Relaxed surfaces of Cu2FeInSe4 (I-42m)

Miller indices refer to the conventional cell with roughly a = 5.7 Å, c = 11.4 Å. A slab's termination, or an adsorbate's site, needn't be the most stable one. Unless it was free, the lattice is the bulk crystal's, which may come from another functional.

A (001) slab with N added as an adsorbate (8 Cu, 4 Fe, 4 In, 1 N and 16 Se atoms, net moment 1 μB), relaxed in RPBE with the first 22 atoms held:
33
Lattice="5.8042 0 0 0 11.6329 0 0 0 25.878" pbc="T T F"
Se 4.107 1.397 7.255
Cu 0.003 2.913 7.275
Se 1.7 4.432 7.255
Se 4.107 7.213 7.255
Cu 0.003 8.73 7.275
Se 1.7 10.248 7.255
In 0.002 0.009 8.781
Fe 2.906 2.915 8.771
In 0.002 5.826 8.781
Fe 2.906 8.731 8.771
Se 1.555 1.575 10.335
Se 4.252 4.259 10.337
Se 1.555 7.391 10.335
Se 4.252 10.076 10.337
Cu 2.902 0.003 11.682
Cu 0 2.916 11.696
Cu 2.902 5.819 11.682
Cu 0 8.732 11.696
Se 4.457 1.344 13.043
Se 1.35 4.476 13.041
Se 4.457 7.161 13.043
Se 1.35 10.292 13.041
In 2.645 8.463 14.524
Fe 0.063 0.056 14.616
In 2.913 2.937 14.555
Fe 5.723 5.735 14.603
N 4.985 10.766 15.851
Cu 3.35 0.099 16.003
Se 1.477 1.43 16.15
Se 4.564 4.25 16.167
Cu 2.798 5.696 16.211
Se 1.053 7.173 16.209
Se 4.052 9.459 16.688

A (001) slab with N added as an adsorbate (8 Cu, 4 Fe, 4 In, 1 N and 16 Se atoms, net moment 2.9 μB), relaxed in RPBE with the first 22 atoms held:
33
Lattice="5.8042 0 0 0 11.6329 0 0 0 25.878" pbc="T T F"
Se 4.107 1.397 7.255
Cu 0.003 2.913 7.275
Se 1.7 4.432 7.255
Se 4.107 7.213 7.255
Cu 0.003 8.73 7.275
Se 1.7 10.248 7.255
In 0.002 0.009 8.781
Fe 2.906 2.915 8.771
In 0.002 5.826 8.781
Fe 2.906 8.731 8.771
Se 1.555 1.575 10.335
Se 4.252 4.259 10.337
Se 1.555 7.391 10.335
Se 4.252 10.076 10.337
Cu 2.902 0.003 11.682
Cu 0 2.916 11.696
Cu 2.902 5.819 11.682
Cu 0 8.732 11.696
Se 4.457 1.344 13.043
Se 1.35 4.476 13.041
Se 4.457 7.161 13.043
Se 1.35 10.292 13.041
In 2.96 8.667 14.581
Fe 5.799 11.628 14.611
In 2.883 2.941 14.651
Cu 2.84 11.624 14.819
Fe 0.151 5.708 14.934
N 1.217 4.682 15.615
Se 1.321 1.329 16.108
Se 4.408 10.328 16.088
Se 1.031 7.715 16.157
Se 4.316 4.491 16.314
Cu 2.512 5.95 16.279

A (001) slab (8 Cu, 4 Fe, 4 In and 16 Se atoms), relaxed in RPBE with the first 22 atoms held:
32
Lattice="5.8042 0 0 0 11.6329 0 0 0 25.878" pbc="T T F"
Se 4.107 1.397 7.255
Cu 0.003 2.913 7.275
Se 1.7 4.432 7.255
Se 4.107 7.213 7.255
Cu 0.003 8.73 7.275
Se 1.7 10.248 7.255
In 0.002 0.009 8.781
Fe 2.906 2.915 8.771
In 0.002 5.826 8.781
Fe 2.906 8.731 8.771
Se 1.555 1.575 10.335
Se 4.252 4.259 10.337
Se 1.555 7.391 10.335
Se 4.252 10.076 10.337
Cu 2.902 0.003 11.682
Cu 0 2.916 11.696
Cu 2.902 5.819 11.682
Cu 0 8.732 11.696
Se 4.457 1.344 13.043
Se 1.35 4.476 13.041
Se 4.457 7.161 13.043
Se 1.35 10.292 13.041
In 2.901 2.905 14.598
Fe 5.803 5.816 14.606
In 2.9 8.721 14.599
Fe 5.802 11.631 14.605
Se 1.199 1.518 16.122
Se 4.596 4.3 16.126
Cu 2.892 5.81 16.102
Se 1.2 7.334 16.125
Se 4.596 10.117 16.125
Cu 2.893 11.629 16.099

A (102) slab (24 Cu, 12 Fe, 12 In and 48 Se atoms), relaxed in r2SCAN+rVV10:
96
Lattice="11.3416 0 0 -5.665 15.9492 0 0 0 24.5699" pbc="T T F"
Se 1.51 9.747 7.007
Se 7.181 9.747 7.007
Se 1.268 1.975 7.103
Se 6.939 1.975 7.103
Se 1.274 5.844 7.25
Se 6.944 5.844 7.25
Se -4.189 14.027 7.228
Se 1.481 14.027 7.228
Cu 0.36 0.007 7.912
Cu 6.031 0.007 7.912
In 0.411 11.801 7.934
In 6.082 11.801 7.934
Cu 0.432 7.924 7.96
Cu 6.102 7.924 7.96
Fe 0.682 3.819 8.386
Fe 6.353 3.819 8.386
Cu 2.531 2.023 9.096
Cu 8.202 2.023 9.096
Cu -3.099 9.98 9.123
Cu 2.572 9.98 9.123
Se 4.045 0.1 9.156
Se 9.716 0.1 9.156
Se 4.141 3.843 9.281
Se 9.812 3.843 9.281
In 2.824 6.099 9.292
In 8.495 6.099 9.292
Fe -2.914 14.031 9.252
Fe 2.757 14.031 9.252
Se -1.401 8.22 9.392
Se 4.27 8.22 9.392
Se -1.677 11.96 9.443
Se 3.994 11.96 9.443
Cu -0.08 4.04 11.152
Cu 5.59 4.04 11.152
Se 1.258 10.01 11.171
Se 6.929 10.01 11.171
In 5.56 0.032 11.28
In 11.231 0.032 11.28
Se 1.418 2.146 11.251
Se 7.089 2.146 11.251
Cu -0.111 11.996 11.28
Cu 5.56 11.996 11.28
Se -4.255 13.863 11.273
Se 1.416 13.863 11.273
Se 1.297 6.01 11.441
Se 6.967 6.01 11.441
Fe -0.05 8.001 11.362
Fe 5.621 8.001 11.362
Se 4.144 4.049 13.113
Se 9.815 4.049 13.113
Fe 2.783 2.074 13.231
Fe 8.453 2.074 13.231
Se -1.415 7.906 13.343
Se 4.256 7.906 13.343
In -2.935 10.034 13.311
In 2.735 10.034 13.311
Se -1.416 12.154 13.302
Se 4.255 12.154 13.302
Cu -2.944 14.024 13.286
Cu 2.727 14.024 13.286
Se 4.088 0.062 13.422
Se 9.759 0.062 13.422
Cu 2.757 6.009 13.386
Cu 8.428 6.009 13.386
Se -4.488 14.076 15.136
Se 1.182 14.076 15.136
Se 1.445 1.854 15.205
Se 7.116 1.854 15.205
In 0.007 3.981 15.262
In 5.678 3.981 15.262
Se 1.31 6.24 15.269
Se 6.98 6.24 15.269
Fe -0.073 12.025 15.323
Fe 5.598 12.025 15.323
Se 1.202 9.995 15.423
Se 6.873 9.995 15.423
Cu 5.42 0.098 15.465
Cu 11.09 0.098 15.465
Cu -0.301 8.066 15.504
Cu 5.37 8.066 15.504
Fe -2.144 6.302 16.139
Fe 3.526 6.302 16.139
Cu 3.289 2.153 16.625
Cu 8.96 2.153 16.625
Cu -2.479 10.033 16.673
Cu 3.191 10.033 16.673
In -2.399 14.209 16.653
In 3.271 14.209 16.653
Se 4.104 4.264 17.276
Se 9.775 4.264 17.276
Se -1.347 11.966 17.338
Se 4.324 11.966 17.338
Se -1.546 8.09 17.507
Se 4.125 8.09 17.507
Se 4.354 0.322 17.581
Se 10.025 0.322 17.581

A (213) slab (12 Cu, 6 Fe, 6 In and 24 Se atoms, net moment 0.4 μB), relaxed in r2SCAN+rVV10 with the first 19 atoms held:
48
Lattice="6.9015 0 0 2.3377 12.4558 0 0 0 26.752" pbc="T T F"
Se 6.891 3.176 11.083
Cu 1.132 1.07 11.192
Se 3.366 5.046 11.365
Fe 4.582 3.006 11.723
Se 7.047 7.09 11.935
Cu 1.137 4.933 12.241
Se 3.373 9.153 12.487
In 4.59 6.867 12.767
Se 6.901 10.905 13.181
Cu 8.044 8.799 13.289
Se 1.039 0.319 13.463
Fe 4.592 10.735 13.821
Se 4.719 2.363 14.032
Cu 5.711 0.207 14.338
Se 1.046 4.426 14.584
In 2.262 2.141 14.864
Se 4.574 6.178 15.278
Cu 5.717 4.072 15.387
Se 7.951 8.048 15.56
Se 5.779 2.163 7.364
Se 2.517 4.314 7.529
Se 5.649 6.273 8.304
Cu 3.785 2.667 8.498
In 7.069 4.139 8.46
Se 2.219 7.934 9.002
Cu 3.392 5.897 9.067
Se 5.62 9.782 9.102
Fe 5.803 1.484 9.629
Fe 6.889 7.795 9.601
Se 2.435 11.832 9.792
Cu 3.478 9.572 10.13
Se 3.395 1.325 10.435
In 6.92 11.323 10.629
Fe 2.265 6.019 15.929
Se 4.595 9.987 16.084
Fe 6.569 1.766 16.286
Cu 5.752 7.879 16.609
Cu 5.481 12.048 16.693
Se 7.819 12.128 16.705
In 2.172 9.865 17.138
Se 1.933 1.477 17.373
Cu 3.215 3.414 17.639
Se 5.544 3.331 17.819
In 6.63 5.646 18.112
Se 2.344 5.48 18.283
Cu 3.274 7.567 18.957
Se 5.591 7.742 19.005
Se 1.903 9.254 19.562

A (110) slab (12 Cu, 6 Fe, 6 In and 24 Se atoms), relaxed in r2SCAN+rVV10 with the first 16 atoms held:
48
Lattice="6.9015 0 0 2.3874 13.049 0 0 0 24.4841" pbc="T T F"
Fe 0.007 0.016 11.184
Se 2.316 0.677 11.179
In 2.332 3.282 11.18
Se 4.79 4.143 11.174
Fe 4.652 6.54 11.184
Se 6.961 7.202 11.179
In 6.977 9.806 11.18
Se 2.533 10.668 11.174
Se 5.694 0.9 13.056
Se 3.437 7.424 13.056
Cu 3.464 0.025 13.18
Cu 5.787 3.288 13.181
Cu 1.207 6.55 13.18
Cu 3.53 9.813 13.181
Se 1.116 4.156 13.31
Se 5.761 10.681 13.31
Se 2.556 0.804 6.891
Se 4.749 3.901 6.898
Se 7.201 7.329 6.891
Se 2.492 10.425 6.898
In 5.118 6.229 7.825
In 2.861 12.754 7.825
Fe 2.789 2.96 7.88
Fe 7.433 9.485 7.88
Cu 3.367 0.108 9.047
Cu 5.685 3.354 9.046
Cu 8.011 6.633 9.047
Cu 3.428 9.878 9.046
Se 1.11 4.166 9.061
Se 5.754 10.69 9.061
Se 5.673 0.913 9.321
Se 3.416 7.438 9.321
Se 2.399 0.939 15.121
Se 4.593 3.986 15.131
Se 7.044 7.464 15.121
Se 2.336 10.51 15.131
In 6.832 0.091 15.304
Fe 2.269 3.345 15.272
In 4.575 6.615 15.304
Fe 6.913 9.869 15.272
Cu 1.493 6.246 16.589
Cu 6.137 12.77 16.589
Cu 5.998 2.909 16.656
Cu 3.741 9.434 16.656
Se 1.049 4.068 17.122
Se 5.693 10.592 17.122
Se 5.638 0.789 17.449
Se 3.381 7.313 17.449

A (001) slab (8 Cu, 4 Fe, 4 In and 16 Se atoms), relaxed in r2SCAN+rVV10:
32
Lattice="5.6553 0 0 0 11.3416 0 0 0 25.5855" pbc="T T F"
Se 4.001 1.34 8.442
Se 1.66 4.352 8.446
Se 4.001 7.011 8.442
Se 1.66 10.023 8.446
Cu 0.005 2.844 8.594
Cu 0.005 8.515 8.594
Fe 2.83 2.842 9.932
Fe 2.83 8.512 9.932
In 0.001 0.011 9.967
In 0.001 5.682 9.967
Se 1.507 1.535 11.485
Se 4.151 4.155 11.484
Se 1.507 7.206 11.485
Se 4.151 9.826 11.484
Cu 2.825 0.001 12.777
Cu 5.653 2.843 12.809
Cu 2.825 5.672 12.777
Cu 5.653 8.514 12.809
Se 4.335 1.309 14.101
Se 1.323 4.36 14.101
Se 4.335 6.98 14.101
Se 1.323 10.03 14.101
In 2.829 2.833 15.618
In 2.829 8.504 15.618
Fe 0.002 0.003 15.653
Fe 0.002 5.673 15.653
Cu 2.832 0 16.991
Cu 2.832 5.671 16.991
Se 1.174 1.504 17.143
Se 4.488 4.163 17.14
Se 1.174 7.175 17.143
Se 4.488 9.834 17.14

A (111) slab (24 Cu, 12 Fe, 12 In and 48 Se atoms), relaxed in r2SCAN+rVV10 with the first 40 atoms held:
96
Lattice="12.5965 0 0 -5.111 15.1801 0 0 0 25.2164" pbc="T T F"
Se 6.912 0.058 10.5
Se 5.559 4.095 10.503
Se 4.356 7.648 10.5
Se 3.004 11.685 10.503
Cu 11.364 1.68 10.942
Cu 10.086 5.474 10.943
Cu 8.808 9.27 10.942
Cu 7.531 13.064 10.943
Se 8.24 6.963 11.265
Se 5.685 14.553 11.265
Se 9.593 3.197 11.505
Se 7.037 10.787 11.505
Fe 2.556 0.842 11.891
In 1.278 4.633 11.887
Fe 0 8.433 11.891
In -1.278 12.223 11.887
Se 0.614 2.165 12.386
Se -0.739 6.202 12.389
Se -1.942 9.755 12.386
Se -3.295 13.792 12.389
Cu 5.066 3.787 12.828
Cu 3.788 7.581 12.829
Cu 2.51 11.377 12.828
Cu 1.233 15.171 12.829
Se 4.497 1.48 13.151
Se 1.942 9.07 13.151
Se 3.295 5.304 13.391
Se 0.739 12.894 13.391
Fe 8.854 2.949 13.777
In 7.576 6.739 13.773
Fe 6.298 10.539 13.777
In 5.02 14.329 13.773
Se 8.115 0.719 14.275
Se 6.912 4.272 14.272
Se 5.559 8.309 14.275
Se 4.356 11.862 14.272
Cu 0.045 2.098 14.715
Cu -1.233 5.894 14.714
Cu -2.51 9.688 14.715
Cu -3.788 13.484 14.714
Se 7.965 2.651 7.347
Se 5.41 10.241 7.347
Se 6.71 6.452 7.611
Se 4.155 14.042 7.611
Cu 9.637 1.135 7.902
Cu 8.38 4.881 7.899
Cu 7.082 8.725 7.902
Cu 5.825 12.471 7.899
Se 11.761 1.972 8.426
Se 10.592 5.436 8.424
Se 9.206 9.562 8.426
Se 8.037 13.026 8.424
In 0.779 0.219 9.317
Se 1.671 4.749 9.276
In -1.777 7.809 9.317
Se -0.884 12.34 9.276
Se 3.234 1.05 9.564
Se 0.678 8.64 9.564
Cu 3.462 3.359 9.819
Fe -0.654 3.968 9.757
Cu 2.254 6.941 9.808
Cu 0.907 10.949 9.819
Fe -3.21 11.558 9.757
Cu -0.301 14.531 9.808
In 7.562 2.522 9.851
Fe 6.284 6.32 9.887
In 5.006 10.112 9.851
Fe 3.728 13.91 9.887
Se 10.768 3.584 15.065
Se 8.212 11.174 15.065
Se 9.46 7.37 15.423
Se 6.904 14.96 15.423
In 3.903 1.29 15.741
Fe 2.586 5.072 15.719
In 1.348 8.88 15.741
Fe 0.031 12.662 15.719
Se 1.84 2.835 16.139
Se 0.64 6.404 16.138
Se -0.715 10.425 16.139
Se -1.916 13.994 16.138
Cu 7.692 0.451 16.714
Cu 6.429 4.247 16.708
Cu 5.136 8.041 16.714
Cu 3.874 11.837 16.708
Se 4.546 5.721 16.869
Fe 7.547 6.757 16.896
Se 1.991 13.311 16.869
Fe 4.991 14.347 16.896
In 9.135 3.071 17.024
In 6.58 10.661 17.024
Se 5.895 1.958 17.222
Se 3.34 9.549 17.222
Se 9.452 0.914 18.348
Se 6.897 8.504 18.348
Se 8.093 4.977 18.355
Se 5.537 12.567 18.355

A (215) slab (16 Cu, 8 Fe, 8 In and 32 Se atoms, net moment 1.6 μB), relaxed in r2SCAN+rVV10 with the first 23 atoms held:
64
Lattice="10.5638 0 0 -2.9816 10.1549 0 0 0 27.6152" pbc="T T F"
In 4.512 2.961 11.368
Se 2.912 5.004 11.59
Cu 8.28 1.721 11.786
Se 6.924 3.677 12.041
Fe 1.476 0.483 12.212
Se -0.022 2.358 12.266
Cu 2.268 9.399 12.628
Se 3.697 1.047 12.934
In 6.032 8.159 13.049
Se 7.414 0.047 13.271
Cu -0.763 6.919 13.467
Se -2.12 8.875 13.722
Fe 2.996 5.681 13.893
Se 1.498 7.557 13.947
Cu 6.77 4.442 14.309
Se 5.217 6.245 14.615
In -0.029 3.202 14.73
Se 8.935 5.245 14.952
Cu 3.739 1.963 15.148
Se 2.382 3.918 15.403
Fe 7.498 0.724 15.574
Se 6 2.6 15.628
Cu -2.273 9.64 15.989
Se 0.335 6.947 7.309
Se 4.104 5.886 7.629
Se 7.63 4.919 8.203
Se 1.16 3.346 8.425
Fe 1.929 5.644 8.386
Cu 5.417 4.177 8.475
Se 4.82 1.953 8.949
In 9.246 3.176 9.132
Cu 2.546 1.698 9.267
Se 8.282 0.817 9.39
In 0.062 7.862 9.648
Cu 3.81 6.539 9.892
Se -1.5 9.906 9.921
Cu 6.825 9.356 9.985
Se 2.471 8.518 10.393
Fe 7.55 5.463 10.519
Fe 6.168 0.648 10.564
Se 5.997 7.292 10.607
Cu 0.792 4.128 10.743
Se -0.775 5.955 11.272
Se 9.716 1.289 16.288
In 1.454 8.381 16.418
Se 2.881 0.281 16.627
Cu 5.228 7.008 16.898
Se 3.918 9.044 16.983
Fe -1.54 5.887 17.3
Se 7.486 7.769 17.291
Cu 2.469 4.446 17.766
Se 0.777 6.308 17.858
In 5.972 3.548 18.137
Se 4.411 5.522 18.508
Cu 9.747 2.1 18.614
Cu 6.834 0.28 18.842
Se 8.431 4.157 18.768
Fe 2.988 1.005 18.969
Se 1.454 2.745 18.996
Cu 0.032 7.886 19.272
In 7.61 9.4 19.301
Se 5.157 1.627 19.718
Se 8.703 0.624 20.187
Se -0.752 9.499 20.615

A (305) slab (16 Cu, 8 Fe, 8 In and 32 Se atoms, net moment 1.2 μB), relaxed in r2SCAN+rVV10 with the first 24 atoms held:
64
Lattice="5.6553 0 0 -2.8276 22.0395 0 0 0 25.7216" pbc="T T F"
Se 1.322 10.618 10.733
Se 1.322 6.602 10.84
Fe 0.007 8.61 10.787
Cu -0.002 4.632 11.149
Se 1.504 2.772 11.318
In 0 0.655 11.51
Se -1.324 20.577 11.702
Cu 2.826 18.717 11.871
Fe 2.835 14.74 12.233
Se -1.506 16.748 12.18
Se -1.506 12.732 12.287
Cu 2.826 10.762 12.596
Se 4.332 8.902 12.765
In 2.828 6.785 12.957
Se 4.332 4.667 13.148
Cu 2.826 2.808 13.318
Se 4.15 0.838 13.626
Se 1.322 18.861 13.734
Fe 0.007 20.869 13.68
Cu -0.002 16.892 14.042
Se 1.504 15.032 14.212
In 0 12.915 14.403
Se 1.504 10.797 14.595
Cu -0.002 8.937 14.764
Se 1.623 2.316 7.367
Se -1.522 20.455 7.573
In 1.082 4.979 7.842
Se -1.466 16.555 7.983
Se -1.216 12.608 8.111
Cu 0.436 0.498 8.17
Se 4.422 8.287 8.736
Cu 3.343 14.532 8.839
Fe -2.098 18.67 8.936
Se 4.27 4.428 9.195
Cu 3.046 6.426 9.249
In 3.379 10.6 9.168
Fe 2.901 2.469 9.317
Se 4.107 0.388 9.429
Cu -0.212 20.47 9.523
Se 1.397 18.707 9.942
In 0.055 16.468 10.063
Cu -0.161 12.524 10.252
Se 1.502 14.347 10.285
Fe 0.035 5.022 15.145
Se 1.394 7.011 15.111
Se 1.256 2.933 15.163
Se -1.329 21.249 15.628
Cu 5.47 1.007 15.672
In 2.886 19.126 15.85
Se -1.451 16.872 15.959
Cu 3.418 7.151 16.347
Cu 2.603 15.101 16.404
Se -1.601 13.126 16.484
Fe 2.829 11.01 16.601
In 3.339 2.959 16.687
Se 4.351 9.238 16.741
Fe 0.722 16.925 16.927
Cu 0.517 21.071 17.072
Se 4.455 5.228 17.185
Cu 0.436 13.06 17.719
Se 4.402 0.972 17.799
Se 1.34 19.029 17.909
Se 1.262 11.032 18.269
Se 1.266 15.136 18.333

A (112) slab (16 Cu, 8 Fe, 8 In and 32 Se atoms), relaxed in r2SCAN+rVV10 with the first 32 atoms held:
64
Lattice="10.5638 0 0 1.5597 10.468 0 0 0 24.9932" pbc="T T F"
In 4.512 0.915 10.433
Cu 0.748 2.224 10.432
Fe 7.537 3.531 10.437
Cu 3.778 4.841 10.431
In 10.574 6.149 10.433
Cu 6.81 7.458 10.432
Fe 3.035 8.765 10.437
Cu 9.84 10.075 10.431
Se 10.542 0.056 11.09
Se 6.04 5.29 11.09
Se 6.924 1.376 11.3
Se 2.912 2.778 11.299
Se 9.758 3.833 11.301
Se 2.421 6.61 11.3
Se 8.974 8.012 11.299
Se 5.256 9.067 11.301
In 10.535 0.064 13.694
Cu 6.77 1.373 13.693
Fe 2.996 2.68 13.698
Cu 9.801 3.99 13.692
In 6.032 5.298 13.694
Cu 2.268 6.607 13.693
Fe 9.058 7.914 13.698
Cu 5.298 9.224 13.692
Se 1.498 4.439 14.351
Se 7.56 9.673 14.351
Se 2.382 0.526 14.561
Se 8.935 1.927 14.561
Se 5.217 2.982 14.562
Se 8.444 5.76 14.561
Se 4.433 7.161 14.561
Se 11.279 8.216 14.562
In 9.252 1.579 6.377
In 4.749 6.813 6.377
Se 4.836 0.598 7.84
Se 10.898 5.832 7.84
Cu 2.509 0.274 8.013
Se 0.993 2.016 8.029
Cu 5.511 2.847 8.03
Se 3.995 4.594 8.022
Cu 8.57 5.508 8.013
Se 7.055 7.25 8.029
Cu 11.573 8.081 8.03
Se 10.056 9.828 8.022
Se 7.784 3.327 8.092
Se 3.282 8.561 8.092
Fe 1.824 4.089 8.739
Fe 7.885 9.323 8.739
Cu 2.196 0.485 16.997
Fe 8.986 1.826 16.996
Cu 5.244 3.093 17.001
In 1.407 4.503 17.023
Cu 8.257 5.719 16.997
Fe 4.484 7.06 16.996
Cu 11.305 8.327 17.001
In 7.469 9.737 17.023
Se 7.508 3.537 17.559
Se 3.006 8.771 17.559
Se 0.63 2.133 17.806
Se 3.86 4.912 17.805
Se 6.692 7.367 17.806
Se 9.922 10.146 17.805
Se 4.318 1.097 17.876
Se 10.379 6.331 17.876

A (323) slab (16 Cu, 8 Fe, 8 In and 32 Se atoms), relaxed in r2SCAN+rVV10 with the first 24 atoms held:
64
Lattice="10.5638 0 0 -4.4629 11.7794 0 0 0 25.7634" pbc="T T F"
Cu -0.724 7.876 10.791
Se -1.59 5.654 11.055
In 6.072 9.132 11.155
Se 5.256 6.667 11.348
Se 1.537 8.125 11.549
Cu 2.307 10.391 11.517
Fe -1.467 11.645 11.883
Se -2.081 9.336 12.116
Cu 9.801 1.126 12.24
Se 4.472 10.683 12.504
In 6.032 2.382 12.604
Se 0.754 11.696 12.797
Se 1.498 1.375 12.998
Cu 2.268 3.641 12.966
Fe -1.506 4.895 13.332
Se 8.444 2.586 13.565
Cu 5.298 6.155 13.689
Se 4.433 3.933 13.953
In 1.53 7.412 14.053
Se 0.715 4.946 14.246
Se 7.56 6.404 14.447
Cu -2.234 8.67 14.415
Fe 4.556 9.924 14.781
Se 3.942 7.615 15.014
Se -0.751 4.915 7.234
Se 7.481 5.77 7.639
Cu 0.737 6.566 7.93
Se 3.04 6.867 7.971
Se -0.67 8.445 8.281
Se 6.181 9.487 8.561
Cu 3.868 8.9 8.697
Fe -2.795 7.632 9.04
Se 2.683 10.933 9.002
Cu -3.665 11.56 9.326
Se 2.989 0.572 9.548
In -0.039 4.129 9.606
In 0.256 10.406 9.595
Fe 7.612 1.281 9.931
Se 9.953 1.592 9.859
Cu 6.823 5.441 9.934
Cu 3.803 2.679 10.095
Se 6.094 3.105 10.063
Fe 3.057 6.64 10.291
Se 2.326 4.36 10.688
Cu 0.741 11.155 15.2
Se -0.047 8.856 15.515
Se -3.723 10.178 15.505
In 1.491 0.987 15.612
Cu 8.232 1.944 15.894
Se 3.044 11.403 15.877
Fe 4.451 3.187 16.275
Se 3.888 0.87 16.523
Cu 0.575 4.452 16.64
Se -0.234 2.24 16.972
In 7.421 5.685 16.999
Fe 0.81 7.205 17.137
Se 6.649 3.214 17.173
Cu 6.149 8.893 17.234
Se 2.878 4.608 17.277
Cu 3.536 6.858 17.396
In 3.833 9.975 18.035
Se -0.771 5.786 18.124
Se 5.738 7.051 18.452
Se 2.087 8.174 18.824

A (101) slab (16 Cu, 8 Fe, 8 In and 32 Se atoms), relaxed in r2SCAN+rVV10:
64
Lattice="5.6553 0 0 0 12.5913 0 0 0 34.5976" pbc="T T F"
Se 1.54 8.281 7.606
Se 4.481 1.946 7.777
Se 3.968 5.735 8.726
Se 1.277 11.896 8.892
Cu 2.413 9.774 9.032
Cu 5.111 3.776 9.113
In 0.013 7.505 9.479
In 2.859 1.221 9.607
Fe 0.06 1.265 9.703
Se 1.364 3.295 10.439
Se 4.255 9.583 10.447
Cu 3.088 5.265 10.834
Cu 0.098 11.412 10.913
Se 1.48 6.884 11.638
Se 4.353 0.626 11.718
Fe 2.827 8.786 12.202
Fe 0.022 2.583 12.3
Se 4.303 4.487 12.732
Se 1.532 10.754 12.743
Cu 0.023 6.322 13.446
Cu 2.795 12.578 13.584
Se 1.377 1.819 14.11
Se 4.155 8.081 14.085
In 2.842 3.858 14.781
In 0.013 10.086 14.755
Se 1.312 5.862 15.424
Se 4.213 12.133 15.438
Cu 0.043 1.331 16.036
Cu 2.849 7.599 16.032
Se 4.367 3.175 16.783
Se 1.527 9.461 16.781
Fe 0.034 5.109 17.309
Fe 2.861 11.393 17.288
Se 1.539 0.734 17.814
Se 4.354 7.04 17.817
Cu 2.871 2.579 18.561
Cu 0.021 8.902 18.566
Se 1.385 4.368 19.16
Se 4.14 10.639 19.174
In 0.015 0.052 19.817
In 2.84 6.415 19.843
Se 4.204 2.091 20.488
Se 1.328 8.42 20.513
Cu 5.623 3.923 21.013
Cu 2.85 10.179 21.151
Se 4.359 5.747 21.854
Se 1.475 12.014 21.865
Fe 2.85 1.327 22.297
Fe 5.654 7.715 22.396
Se 1.525 3.284 22.88
Se 4.307 9.617 22.96
Cu 2.926 5.089 23.684
Cu 0.261 11.236 23.764
Se 4.191 0.615 24.159
Se 1.428 6.918 24.15
Fe 2.888 2.645 24.895
In 0.032 2.689 24.99
In 2.841 8.997 25.119
Cu 2.283 0.134 25.485
Cu 5.241 6.727 25.566
Se 4.105 4.605 25.706
Se 1.141 10.766 25.872
Se 1.654 1.964 26.821
Se 4.367 8.22 26.992

A (305) slab (16 Cu, 8 Fe, 8 In and 32 Se atoms, net moment 1.3 μB), relaxed in r2SCAN+rVV10 with the first 24 atoms held:
64
Lattice="5.6553 0 0 -2.8276 22.0395 0 0 0 25.744" pbc="T T F"
Se 4.15 0.838 10.925
Se 1.322 18.861 11.032
Fe 0.007 20.869 10.978
Cu -0.002 16.892 11.341
Se 1.504 15.032 11.51
In 0 12.915 11.702
Se 1.504 10.797 11.893
Cu -0.002 8.937 12.063
Fe 0.007 4.96 12.425
Se 1.322 6.968 12.371
Se 1.322 2.952 12.479
Cu -0.002 0.982 12.787
Se -1.324 21.162 12.957
In 2.828 19.044 13.148
Se -1.324 16.927 13.34
Cu 2.826 15.067 13.509
Se -1.506 13.098 13.818
Se 4.15 9.082 13.925
Fe 2.835 11.09 13.872
Cu 2.826 7.112 14.234
Se 4.332 5.252 14.403
In 2.828 3.135 14.595
Se 4.332 1.017 14.787
Cu -0.002 21.197 14.956
Se 1.397 18.889 7.1
Se 1.548 14.461 7.503
Se 1.34 10.606 7.723
In 0.502 16.759 7.95
Se 1.36 6.744 8.184
Se 1.601 2.815 8.311
Cu 0.392 12.621 8.368
Cu 0.507 4.729 9.05
Cu 2.708 18.78 9.03
Se -1.238 20.526 8.977
Fe 0.723 8.859 9.119
In 0.534 0.789 9.332
Fe 2.838 14.708 9.507
Se -1.581 16.779 9.506
Se -1.58 12.654 9.629
Cu 2.59 10.691 9.714
Se 4.225 8.934 10.13
In 2.89 6.691 10.259
Cu 2.666 2.735 10.445
Se 4.319 4.56 10.489
Fe 0.028 17.256 15.336
Se 1.37 19.25 15.273
Se 1.258 15.171 15.353
Se 1.478 11.462 15.803
Cu -0.198 13.261 15.869
Fe 0.715 1.09 16.026
In 0.069 9.314 16.038
Se 1.445 7.099 16.2
Cu -2.284 19.324 16.491
Cu -0.312 5.368 16.577
Se 1.187 3.361 16.672
In 3.336 15.198 16.877
Se -1.205 21.294 17.04
Cu 3.311 11.33 17.243
Fe 3.535 7.188 17.364
Se -1.203 17.454 17.381
Cu 2.939 4.42 17.642
Se -1.245 13.23 18.006
Se 4.211 9.344 18.13
Se 4.485 5.562 18.778

A (305) slab (16 Cu, 8 Fe, 8 In and 32 Se atoms, net moment 0.2 μB), relaxed in r2SCAN+rVV10 with the first 24 atoms held:
64
Lattice="5.6553 0 0 -2.8276 22.0395 0 0 0 25.744" pbc="T T F"
Se 4.15 0.838 10.925
Se 1.322 18.861 11.032
Fe 0.007 20.869 10.978
Cu -0.002 16.892 11.341
Se 1.504 15.032 11.51
In 0 12.915 11.702
Se 1.504 10.797 11.893
Cu -0.002 8.937 12.063
Fe 0.007 4.96 12.425
Se 1.322 6.968 12.371
Se 1.322 2.952 12.479
Cu -0.002 0.982 12.787
Se -1.324 21.162 12.957
In 2.828 19.044 13.148
Se -1.324 16.927 13.34
Cu 2.826 15.067 13.509
Se -1.506 13.098 13.818
Se 4.15 9.082 13.925
Fe 2.835 11.09 13.872
Cu 2.826 7.112 14.234
Se 4.332 5.252 14.403
In 2.828 3.135 14.595
Se 4.332 1.017 14.787
Cu -0.002 21.197 14.956
Se 1.432 18.876 7.082
Se 1.55 14.464 7.506
Se 1.335 10.601 7.735
In 0.505 16.77 7.945
Se 1.359 6.749 8.184
Se 1.602 2.816 8.313
Cu 0.399 12.623 8.369
Cu 0.509 4.733 9.048
Cu 2.722 18.782 9.029
Se -1.233 20.535 8.972
Fe 0.727 8.856 9.139
In 0.535 0.789 9.336
Fe 2.84 14.712 9.507
Se -1.576 16.778 9.507
Se -1.576 12.656 9.627
Cu 2.595 10.695 9.719
Se 4.222 8.933 10.134
In 2.888 6.686 10.261
Cu 2.665 2.735 10.446
Se 4.32 4.559 10.487
Se 1.249 15.162 15.347
Fe 0.024 17.249 15.337
Se 1.364 19.243 15.274
Se 1.437 11.417 15.789
Cu -0.192 13.247 15.87
Fe 0.717 1.101 16.027
In 0.006 9.257 16.096
Se 1.451 7.094 16.198
Cu -2.291 19.318 16.49
Cu -0.31 5.363 16.579
Se 1.213 3.359 16.68
In 3.328 15.198 16.866
Se -1.216 21.29 17.035
Cu 3.258 11.332 17.24
Se -1.209 17.448 17.38
Fe 3.431 7.275 17.537
Cu 2.961 4.498 17.592
Se -1.266 13.22 17.99
Se 4.205 9.421 18.218
Se 4.504 5.61 18.778
